Relaxed structures from a DFT study of C on As's site at the As core of the 90° Shockley partial in GaAs (F-43m)

They can include metastable forms and reference structures, such as a clean host or a free molecule. Learned potentials proposed many of the starting structures, and made any amorphous part.

The defect in the dipole's cell (As287CGa288, charge -1), relaxed in r2SCAN:
576
Lattice="19.6274 -19.6999 0.0151 21.968 19.6999 -0.0305 0 0 16.0337" pbc="T T T"
Ga 22.722 -15.998 0.01
As 15.679 -13.531 0.01
As 22.624 -13.539 0.007
Ga 18.001 -12.709 0.011
As 10.968 -10.252 0.023
As 17.968 -10.247 0.008
Ga 20.289 -9.43 0.005
As 20.324 -6.97 0.006
As 27.204 -6.987 -0.001
Ga 29.51 -6.203 0.018
Ga 8.575 -6.124 0.02
Ga 15.698 -6.135 0.001
Ga 22.642 -6.145 0.002
As 8.492 -3.666 0.017
As 22.765 -3.684 0.001
As 29.565 -3.744 0.012
Ga 3.8 -2.878 0.017
Ga 18.19 -2.857 0.001
Ga 25.084 -2.851 -0.007
As 18.536 -0.412 0.002
Ga 1.103 0.41 0.021
As 35.446 2.823 0.003
As 21.143 2.894 0
As 14.366 3.001 -0.008
Ga 37.757 3.709 -0.013
Ga 16.648 3.757 0.003
Ga 23.455 3.782 0.022
As 30.594 6.108 0.032
As 16.722 6.188 0.008
Ga 19.014 7.007 0.022
Ga 25.884 6.995 -0.004
Ga 32.93 6.958 0
As 12.144 9.408 -0.014
As 19.119 9.443 0.042
Ga 14.446 10.197 0.027
Ga 28.196 10.254 0.038
As 21.305 12.619 0.033
As 28.226 12.717 -0.002
Ga 16.702 13.451 0.001
Ga 23.566 13.527 0.01
As 23.468 15.987 -0.021
Ga 18.857 16.784 -0.02
As 3.443 -0.423 0.077
Ga 7.902 0.389 0.06
Ga 30.582 3.623 0.084
As 23.545 6.244 0.057
As 25.856 9.445 0.06
As 14.413 12.638 0.069
Ga 31.876 -3.02 0.216
Ga 13.89 0.62 0.27
Ga 21.509 10.121 0.328
As 32.432 -0.629 0.724
Ga 11.645 0.605 1.301
As 34.726 -0.621 1.742
Ga 12.169 -6.049 1.943
As 12.238 -3.566 1.851
As 28.791 -0.472 1.948
Ga 24.324 0.45 1.933
As 10.972 2.929 1.893
Ga 8.706 7.009 1.944
As 16.981 -16.82 2.011
Ga 19.287 -15.988 2.015
As 19.17 -13.533 2.012
As 26.047 -13.507 1.988
Ga 14.468 -12.743 2.016
Ga 21.477 -12.714 2.009
As 14.461 -10.26 2.009
As 21.44 -10.257 2.007
As 28.312 -10.258 1.988
Ga 30.625 -9.513 2.001
Ga 9.794 -9.391 2.03
Ga 16.797 -9.43 2.014
Ga 23.744 -9.43 2.006
As 30.61 -7.084 2.008
As 16.838 -6.961 2.019
As 23.77 -6.976 2.005
As 9.818 -6.899 2.016
Ga 26.076 -6.169 2.001
Ga 19.176 -6.145 2.011
As 4.999 -3.708 2.027
As 19.306 -3.684 2.016
As 26.167 -3.71 1.998
Ga 35.112 -3.042 2.008
Ga 28.473 -2.93 2.013
Ga 14.685 -2.799 1.978
Ga 21.643 -2.845 2.001
As 21.973 -0.397 1.984
Ga 17.511 0.438 2.031
Ga 39.272 0.425 1.971
As 4.237 2.869 1.998
As 17.745 2.9 2.004
As 24.632 2.897 1.987
Ga 34.154 3.573 2.008
Ga 27.004 3.691 1.998
Ga 6.492 3.75 1.96
Ga 13.215 3.819 1.968
Ga 20.051 3.771 2.003
As 34.098 6.074 1.995
As 13.274 6.237 2.001
As 20.206 6.233 2.003
As 27.069 6.154 2
Ga 29.415 6.944 2.04
Ga 15.58 6.982 2.01
Ga 22.445 7.4 2.002
As 15.595 9.417 2.026
C 22.467 9.444 2.002
As 29.438 9.43 2.014
Ga 24.39 10.134 2
Ga 17.896 10.215 2.008
As 24.707 12.639 1.995
As 17.851 12.672 2.007
Ga 20.146 13.506 1.995
Ga 27.021 13.514 2.002
As 20.008 15.963 1.983
Ga 22.283 16.809 1.981
As 21.956 19.268 1.985
Ga 32.898 -6.31 2.115
Ga 7.321 -2.815 2.063
As 15.22 -0.388 2.06
Ga 4.64 0.418 2.064
As 31.706 2.773 2.138
As 32.858 -3.877 2.239
As 7.019 -0.354 2.202
Ga 31.036 0.397 2.453
As 11.756 -0.363 3.631
Ga 21.501 10.112 3.674
Ga 11.183 -2.752 3.91
As 38.078 -0.439 3.914
Ga 27.647 0.414 3.902
Ga 35.696 0.41 3.881
Ga 9.859 3.798 3.922
As 9.848 6.231 3.941
As 23.56 6.247 3.94
As 25.877 9.467 3.937
As 20.439 -16.827 4.018
Ga 22.731 -15.996 4.02
As 15.675 -13.543 4.015
As 22.619 -13.544 4.014
Ga 17.999 -12.717 4.014
Ga 24.911 -12.722 4.007
As 10.969 -10.262 4.024
As 17.97 -10.257 4.013
As 24.868 -10.274 4.008
Ga 27.165 -9.477 3.998
Ga 13.294 -9.386 4.004
Ga 20.29 -9.437 4.011
As 20.327 -6.978 4.01
As 27.16 -7.042 4.006
As 13.318 -6.897 3.982
Ga 29.472 -6.336 4.012
Ga 15.676 -6.104 4.02
Ga 22.641 -6.147 4.007
Ga 8.652 -6.01 4.024
As 29.462 -3.919 4.001
As 36.242 -3.778 4.03
As 22.761 -3.69 4.002
As 15.777 -3.637 4.029
As 8.688 -3.501 4.029
Ga 3.775 -2.889 4.016
Ga 25.075 -2.863 3.998
Ga 18.16 -2.838 4.016
As 3.44 -0.429 4.017
As 25.345 -0.408 3.971
Ga 1.124 0.415 3.995
Ga 14.055 0.399 4.045
Ga 20.874 0.444 4.019
As 28.145 2.836 4.023
As 14.291 2.871 3.954
As 21.156 2.895 3.999
As 35.416 2.854 3.996
As 7.575 2.992 3.987
Ga 16.587 3.691 3.998
Ga 37.754 3.697 3.978
Ga 23.469 3.777 3.968
As 16.692 6.142 4.009
Ga 32.932 6.945 4.008
Ga 12.141 7.014 4.002
Ga 18.991 6.978 3.98
Ga 25.898 7.009 4.007
As 12.139 9.441 4.01
As 19.11 9.419 3.967
Ga 14.454 10.186 4.037
Ga 28.224 10.292 3.984
As 21.295 12.609 3.958
As 28.284 12.776 3.995
Ga 16.703 13.468 4.009
Ga 23.556 13.516 3.975
As 23.45 15.975 3.985
Ga 18.859 16.804 3.979
As 18.526 -0.394 4.074
Ga 30.565 3.615 4.133
As 30.588 6.1 4.071
As 14.431 12.617 4.078
Ga 31.673 -3.047 4.243
Ga 8.066 0.599 4.285
As 31.156 -0.641 4.77
Ga 10.307 0.597 5.324
As 28.851 -0.619 5.762
As 34.779 -0.487 5.927
Ga 39.251 0.413 5.928
As 10.943 2.921 5.903
As 22.455 9.445 5.914
As 16.959 -16.829 6.017
Ga 19.272 -15.998 6.02
As 19.16 -13.541 6.022
As 26.046 -13.505 6.024
Ga 14.505 -12.702 6.019
Ga 21.47 -12.722 6.02
As 21.432 -10.265 6.018
As 28.314 -10.259 6.003
As 14.479 -10.233 6.005
Ga 30.62 -9.488 6.03
Ga 9.786 -9.395 6.021
Ga 16.812 -9.421 6.015
Ga 23.735 -9.441 6.011
As 30.609 -7.056 6.039
As 16.851 -6.96 6.009
As 23.756 -6.989 6.013
As 9.815 -6.904 6.025
Ga 26.062 -6.198 6.011
Ga 12.163 -6.053 6.005
Ga 19.186 -6.145 6.012
As 4.993 -3.706 6.013
As 19.316 -3.689 6.007
As 26.128 -3.75 6.011
As 12.222 -3.565 6.003
Ga 28.428 -3.024 5.986
Ga 35.085 -2.953 6.016
Ga 21.652 -2.85 6.007
Ga 7.297 -2.817 6.013
As 21.987 -0.402 6.013
Ga 24.3 0.472 5.987
As 4.234 2.875 6.012
As 17.7 2.871 6.009
As 24.604 2.922 5.986
Ga 13.236 3.713 5.968
Ga 20.016 3.708 6.001
Ga 26.967 3.712 5.998
Ga 34.234 3.688 6.039
Ga 6.499 3.752 6.017
As 13.265 6.163 5.989
As 20.131 6.161 5.996
As 27.068 6.167 6.008
As 34.151 6.152 6.011
Ga 8.712 7 5.963
Ga 15.567 6.959 6.011
Ga 22.45 6.997 5.989
Ga 29.407 6.977 6.046
As 15.619 9.4 6.023
As 29.418 9.453 6.001
Ga 17.935 10.208 5.971
Ga 24.77 10.232 5.989
As 17.853 12.654 6.001
As 24.74 12.702 5.987
Ga 20.147 13.468 5.961
Ga 27.048 13.537 5.994
As 20.017 15.945 5.974
Ga 22.287 16.813 5.986
As 21.973 19.277 5.965
Ga 32.908 -6.298 6.091
Ga 14.636 -2.777 6.055
As 6.747 -0.405 6.095
Ga 4.467 0.409 6.053
Ga 17.326 0.428 6.071
As 32.871 -3.862 6.173
As 14.932 -0.328 6.196
As 31.907 2.822 6.152
Ga 32.553 0.44 6.461
As 10.197 -0.387 7.636
Ga 10.809 -2.776 7.912
As 25.5 -0.401 7.931
Ga 27.896 0.425 7.896
Ga 35.936 0.381 7.882
Ga 9.876 3.769 7.923
As 20.431 -16.828 8.027
Ga 22.723 -15.998 8.026
As 15.678 -13.532 8.027
As 22.624 -13.539 8.024
Ga 18 -12.709 8.028
Ga 24.908 -12.679 8.016
As 10.963 -10.25 8.032
As 17.966 -10.247 8.025
As 24.883 -10.234 8.017
Ga 13.3 -9.415 8.011
Ga 20.287 -9.43 8.022
Ga 27.19 -9.436 8.007
As 20.323 -6.97 8.022
As 27.204 -6.986 8.018
As 13.347 -6.941 7.989
Ga 29.511 -6.203 8.036
Ga 8.584 -6.118 8.033
Ga 15.697 -6.137 8.016
Ga 22.641 -6.144 8.019
As 36.235 -3.807 8.002
As 8.498 -3.661 8.033
As 15.829 -3.681 8.011
As 22.763 -3.682 8.016
As 29.565 -3.744 8.03
Ga 3.807 -2.871 8.03
Ga 18.189 -2.861 8.016
Ga 25.082 -2.846 8.006
As 38.231 -0.455 7.962
As 18.535 -0.418 8.017
Ga 1.103 0.41 8.037
Ga 20.854 0.434 7.999
As 35.446 2.82 8.021
As 7.631 2.879 7.998
As 21.141 2.88 8.01
As 28.18 2.863 7.979
As 14.362 3.001 8.006
Ga 23.47 3.724 8.007
Ga 37.757 3.708 8.005
Ga 16.645 3.753 8.014
As 30.595 6.109 8.044
As 9.847 6.205 7.961
As 16.718 6.186 8.02
As 23.577 6.174 8.01
Ga 12.147 6.977 7.991
Ga 19.016 6.988 8.005
Ga 25.908 6.98 8.018
Ga 32.931 6.96 8.015
As 12.155 9.408 7.999
As 19.038 9.433 8.012
As 25.937 9.438 8.012
Ga 14.461 10.196 8.03
Ga 21.337 10.252 7.963
Ga 28.258 10.258 8.024
As 21.288 12.707 7.999
As 28.238 12.723 8.008
Ga 16.705 13.449 8.001
Ga 23.589 13.532 7.995
As 23.473 15.99 7.993
Ga 18.863 16.771 7.985
As 3.445 -0.418 8.094
Ga 7.907 0.396 8.074
Ga 30.581 3.624 8.1
As 14.417 12.636 8.082
Ga 31.878 -3.021 8.234
Ga 13.889 0.619 8.285
As 32.433 -0.63 8.743
Ga 11.644 0.607 9.318
As 34.728 -0.625 9.76
As 12.237 -3.567 9.868
Ga 24.326 0.441 9.95
As 10.972 2.931 9.911
As 16.981 -16.826 10.028
Ga 19.286 -15.989 10.032
As 19.169 -13.534 10.029
As 26.049 -13.505 10.004
Ga 14.467 -12.743 10.033
Ga 21.476 -12.714 10.026
As 14.455 -10.26 10.026
As 21.44 -10.257 10.023
As 28.321 -10.257 10.005
Ga 30.638 -9.513 10.018
Ga 9.805 -9.389 10.046
Ga 16.793 -9.43 10.031
Ga 23.743 -9.429 10.023
As 30.615 -7.084 10.025
As 16.836 -6.962 10.035
As 23.77 -6.975 10.022
As 9.821 -6.897 10.033
Ga 26.074 -6.164 10.018
Ga 19.174 -6.147 10.028
Ga 12.17 -6.049 9.96
As 5.021 -3.673 10.043
As 19.305 -3.687 10.033
As 26.164 -3.703 10.015
Ga 35.117 -3.046 10.024
Ga 28.471 -2.928 10.029
Ga 14.681 -2.806 9.995
Ga 21.642 -2.848 10.018
As 28.788 -0.47 9.965
As 21.971 -0.4 10.001
Ga 17.501 0.416 10.048
Ga 39.272 0.417 9.987
As 4.239 2.872 10.015
As 17.718 2.872 10.021
As 24.633 2.885 10.003
Ga 34.154 3.572 10.025
Ga 20.022 3.706 10.02
Ga 27.006 3.676 10.014
Ga 6.494 3.753 9.977
Ga 13.215 3.819 9.985
As 27.085 6.143 10.017
As 34.097 6.074 10.012
As 13.278 6.238 10.018
As 20.13 6.158 10.019
Ga 8.71 7.01 9.961
Ga 15.585 6.981 10.027
Ga 22.438 6.996 10.019
As 15.598 9.416 10.042
As 29.453 9.433 10.031
As 22.465 9.451 10.018
Ga 17.892 10.232 10.024
Ga 24.781 10.266 10.018
As 17.842 12.679 10.024
As 24.758 12.728 10.012
Ga 20.13 13.505 10.013
Ga 27.073 13.564 10.018
As 20.011 15.961 10
Ga 22.289 16.805 9.997
As 21.959 19.265 10.002
Ga 32.905 -6.313 10.132
Ga 7.34 -2.794 10.08
As 15.211 -0.397 10.077
Ga 4.646 0.421 10.081
Ga 29.43 6.946 10.058
As 7.029 -0.339 10.219
As 31.704 2.774 10.154
As 32.862 -3.879 10.256
Ga 31.035 0.398 10.469
As 11.754 -0.362 11.65
Ga 11.186 -2.75 11.93
As 38.082 -0.448 11.934
Ga 27.645 0.413 11.922
Ga 35.7 0.406 11.898
Ga 9.861 3.8 11.941
As 20.44 -16.827 12.034
Ga 22.732 -15.996 12.038
As 15.674 -13.544 12.031
As 22.62 -13.544 12.03
Ga 17.998 -12.717 12.031
Ga 24.912 -12.722 12.023
As 10.964 -10.26 12.05
As 17.968 -10.257 12.029
As 24.87 -10.273 12.023
Ga 27.168 -9.476 12.012
Ga 13.29 -9.387 12.025
Ga 20.289 -9.437 12.027
As 20.327 -6.978 12.027
As 27.161 -7.04 12.02
As 13.316 -6.897 12.001
Ga 29.474 -6.335 12.027
Ga 15.674 -6.106 12.038
Ga 22.64 -6.146 12.024
Ga 8.662 -6.004 12.045
As 29.463 -3.919 12.017
As 22.76 -3.688 12.021
As 15.775 -3.64 12.047
As 8.694 -3.495 12.048
Ga 3.781 -2.883 12.037
Ga 25.073 -2.858 12.018
Ga 18.159 -2.842 12.035
As 3.442 -0.425 12.034
As 25.341 -0.402 11.998
Ga 1.124 0.415 12.012
Ga 20.872 0.433 12.04
As 28.143 2.835 12.045
As 14.288 2.87 11.973
As 21.154 2.881 12.022
As 35.416 2.851 12.012
As 7.576 2.998 12.006
Ga 16.583 3.686 12.02
Ga 23.485 3.719 12.015
Ga 37.754 3.696 11.994
As 16.689 6.139 12.031
As 9.852 6.233 11.958
As 23.592 6.176 12.02
Ga 32.933 6.946 12.026
Ga 12.145 7.014 12.021
Ga 18.992 6.958 12.032
Ga 25.922 6.992 12.019
As 12.151 9.442 12.031
As 19.026 9.409 12.031
As 25.959 9.459 12.021
Ga 28.287 10.298 12.031
As 21.279 12.693 12.025
As 28.298 12.783 12.019
Ga 16.706 13.467 12.042
Ga 23.578 13.52 12.023
As 23.455 15.978 12.006
Ga 18.865 16.791 12.008
As 36.244 -3.78 12.051
As 18.524 -0.401 12.092
Ga 14.053 0.397 12.064
As 30.59 6.102 12.093
Ga 14.47 10.186 12.067
Ga 21.325 10.238 12.07
As 14.435 12.616 12.098
Ga 30.564 3.615 12.151
Ga 31.674 -3.047 12.259
Ga 8.068 0.606 12.306
As 31.156 -0.641 12.786
Ga 10.307 0.598 13.345
As 28.852 -0.62 13.779
As 34.779 -0.487 13.945
Ga 39.251 0.413 13.946
As 10.944 2.922 13.922
As 16.959 -16.828 14.032
Ga 19.272 -15.998 14.037
As 19.16 -13.541 14.038
As 26.046 -13.505 14.042
Ga 14.505 -12.702 14.036
Ga 21.47 -12.722 14.036
As 21.432 -10.265 14.034
As 28.315 -10.259 14.017
As 14.479 -10.233 14.023
Ga 30.62 -9.487 14.046
Ga 16.812 -9.421 14.032
Ga 23.735 -9.441 14.026
As 16.852 -6.96 14.027
As 23.756 -6.989 14.029
As 9.815 -6.904 14.048
Ga 26.062 -6.198 14.027
Ga 12.164 -6.053 14.026
Ga 19.186 -6.145 14.03
As 4.993 -3.706 14.033
As 19.317 -3.689 14.027
As 26.128 -3.75 14.028
As 12.222 -3.565 14.023
Ga 28.429 -3.024 14.002
Ga 35.086 -2.953 14.037
Ga 21.652 -2.85 14.028
Ga 7.297 -2.817 14.031
As 21.987 -0.402 14.038
Ga 24.3 0.471 14.025
As 4.234 2.874 14.03
As 17.7 2.871 14.029
As 24.603 2.922 14.047
Ga 13.236 3.713 13.989
Ga 20.016 3.708 14.024
Ga 26.967 3.711 14.022
Ga 6.499 3.753 14.036
As 13.265 6.163 14.009
As 20.132 6.16 14.038
As 27.068 6.167 14.035
As 34.151 6.152 14.029
Ga 8.712 7 13.979
Ga 15.567 6.959 14.039
Ga 22.451 6.997 14.036
Ga 24.769 10.232 14.037
As 17.853 12.654 14.037
As 24.74 12.702 14.028
Ga 27.047 13.537 14.016
As 20.017 15.945 14.021
Ga 22.287 16.813 14.01
As 21.973 19.277 13.981
Ga 9.786 -9.395 14.056
As 30.609 -7.056 14.055
Ga 32.908 -6.297 14.111
Ga 14.636 -2.778 14.073
As 6.747 -0.404 14.11
Ga 4.467 0.409 14.073
Ga 17.326 0.428 14.089
Ga 34.234 3.689 14.055
Ga 29.407 6.977 14.069
As 15.619 9.4 14.07
As 22.454 9.444 14.118
As 29.417 9.453 14.061
Ga 17.934 10.209 14.068
Ga 20.148 13.467 14.061
As 32.871 -3.862 14.189
As 14.932 -0.329 14.214
As 31.907 2.823 14.169
Ga 32.553 0.441 14.476
As 10.194 -0.39 15.655
Ga 10.804 -2.779 15.931
Ga 27.898 0.427 15.916
Ga 35.933 0.386 15.9
Ga 9.873 3.767 15.942
As 20.43 -16.828 16.043
Ga 24.907 -12.679 16.033
As 24.881 -10.234 16.032
Ga 13.303 -9.415 16.032
Ga 27.187 -9.437 16.021
As 13.349 -6.941 16.008
As 36.233 -3.805 16.023
As 15.83 -3.679 16.029
As 25.504 -0.407 15.957
As 38.228 -0.446 15.982
Ga 20.855 0.445 16.021
As 7.629 2.874 16.017
As 28.181 2.864 16.001
As 9.843 6.203 15.978
Ga 12.143 6.976 16.009
